Relaxed point defects in MoO3 (P21/m)

Each is one defect in a periodic cell, named by the atoms that it adds and removes. Nearby atoms may have rearranged, and its site needn't be the most stable one. Unless it was free, the lattice is the bulk crystal's, which may come from another functional.

O in place of one Mo atom (Mo17O55, charge -1, atomic moments summing to 0.8 μB), loosely relaxed in r2SCAN+rVV10:
72
Lattice="-5.5632 3.6768 6.8799 -6.1545 -3.6768 -6.8778 -1.6573 -7.3537 6.8792" pbc="T T T"
O -5.344 -2.761 -5.121
O -5.252 -2.756 -3.891
O -7.894 -4.506 -3.13
Mo -8.127 -4.58 -1.479
Mo -4.199 -4.615 -1.427
Mo -8.128 -0.926 -1.433
Mo -4.203 -0.897 -1.396
O -5.929 -4.572 -1.259
O -9.854 -0.933 -1.262
O -5.94 -0.907 -1.216
O -2.061 -0.931 -1.186
O -7.81 -6.368 -0.975
O -3.926 -2.76 -0.924
O -7.813 -2.74 -0.895
O -7.839 -8.117 0.797
O -11.743 -1.078 0.798
O -7.813 -4.578 0.882
O -3.923 -4.592 0.919
O -3.901 -0.929 0.927
O -7.86 -0.912 0.951
O -9.707 -6.377 1.24
O -5.747 -6.405 1.223
O -9.656 -2.787 1.191
O -1.902 -2.801 1.236
O -5.801 -2.746 1.238
Mo -7.53 -6.477 1.41
Mo -11.435 -2.735 1.407
Mo -7.546 -2.787 1.45
Mo -3.635 -2.745 1.456
O -7.714 -6.511 3.077
O -3.755 -6.408 3.136
O -7.689 -2.818 3.109
O -11.595 -2.691 3.074
O -3.792 -2.738 3.113
O -7.765 0.906 3.128
O -3.742 0.92 3.159
O -5.762 -0.941 3.736
O -9.577 -8.304 3.794
O -5.672 -8.159 3.826
O -9.619 -4.611 3.794
O -5.727 -4.624 3.8
O -1.803 -4.485 3.811
O -9.57 -1.026 3.796
Mo -5.886 -0.921 5.4
Mo -9.791 -4.605 5.451
Mo -5.883 -4.594 5.461
Mo -1.989 -4.603 5.472
Mo -5.889 2.788 5.477
O -11.511 -4.587 5.644
O -7.621 -0.946 5.647
O -3.708 -0.928 5.559
O -7.618 -4.616 5.667
O -3.725 -4.575 5.657
O -1.695 -6.428 5.767
O -5.582 0.859 5.904
O -9.509 -6.439 6.027
O -5.57 -6.425 6.032
O -9.488 -2.776 6.002
O -5.589 -2.769 5.962
O -9.512 -4.614 7.847
O -5.574 -4.569 7.813
O -5.591 -0.939 7.761
O -11.443 -6.433 7.935
O -7.481 -2.761 8.114
O -7.459 -6.444 8.159
O -3.547 -6.421 8.158
Mo -5.286 -2.737 8.329
Mo -9.168 -6.448 8.359
Mo -5.215 -6.412 8.373
Mo -9.216 -2.756 8.355
O -5.463 -2.747 9.988
O -7.4 -4.692 10.691

O in place of one Mo atom (Mo17O55, charge -7, atomic moments summing to 2.6 μB), loosely relaxed in r2SCAN+rVV10:
72
Lattice="-5.5632 3.6768 6.8799 -6.1545 -3.6768 -6.8778 -1.6573 -7.3537 6.8792" pbc="T T T"
O -5.976 -2.865 -4.431
O -6.068 -2.767 -3.219
O -7.976 -4.616 -3.124
Mo -8.115 -4.598 -1.452
Mo -7.955 -0.904 -1.461
Mo -4.036 -0.904 -1.475
Mo -4.161 -4.616 -1.438
O -5.941 -4.653 -1.264
O -5.927 -0.982 -1.276
O -2.083 -0.947 -1.253
O -9.786 -0.947 -1.224
O -7.887 -6.363 -0.891
O -7.827 -2.8 -0.902
O -3.972 -2.806 -0.9
O -7.783 -8.155 0.804
O -11.699 -1.054 0.76
O -7.817 -4.616 0.88
O -3.901 -4.594 0.895
O -7.678 -1.002 0.93
O -3.99 -0.993 0.925
O -9.703 -6.41 1.246
O -5.715 -6.418 1.245
O -9.63 -2.781 1.196
O -1.892 -2.787 1.211
O -5.775 -2.884 1.26
Mo -7.485 -6.514 1.381
Mo -7.52 -2.814 1.427
Mo -3.624 -2.759 1.417
Mo -11.395 -2.684 1.356
O -11.592 -2.645 3.031
O -7.701 -6.513 3.057
O -3.755 -6.408 3.131
O -7.701 -2.8 3.092
O -3.77 -2.769 3.086
O -7.674 0.872 3.225
O -3.831 0.877 3.191
O -9.612 -8.283 3.746
O -5.668 -8.275 3.734
O -9.599 -4.571 3.735
O -5.675 -4.572 3.731
O -5.726 -1.022 3.734
O -1.738 -4.466 3.829
O -9.6 -0.959 3.768
Mo -9.613 -4.595 5.408
Mo -5.714 -4.585 5.403
Mo -5.843 -0.942 5.407
Mo -1.853 -4.614 5.497
Mo -5.74 2.774 5.467
O -3.735 -4.558 5.633
O -7.59 -4.521 5.577
O -7.638 -0.96 5.6
O -3.737 -0.932 5.594
O -11.431 -4.569 5.655
O -1.794 -6.429 5.772
O -9.457 -6.424 5.904
O -5.688 -6.421 5.892
O -5.653 0.842 5.916
O -9.499 -2.742 6.031
O -5.635 -2.737 6.021
O -9.304 -4.537 7.847
O -5.651 -4.507 7.841
O -5.546 -0.911 7.753
O -7.464 -6.441 8.021
O -3.881 -6.437 7.963
O -11.041 -6.412 8.058
O -7.431 -2.624 8.156
Mo -9.17 -2.755 8.34
Mo -5.282 -2.716 8.318
Mo -9.378 -6.47 8.419
Mo -5.54 -6.418 8.387
O -5.447 -2.705 9.989
O -7.319 -4.643 10.672
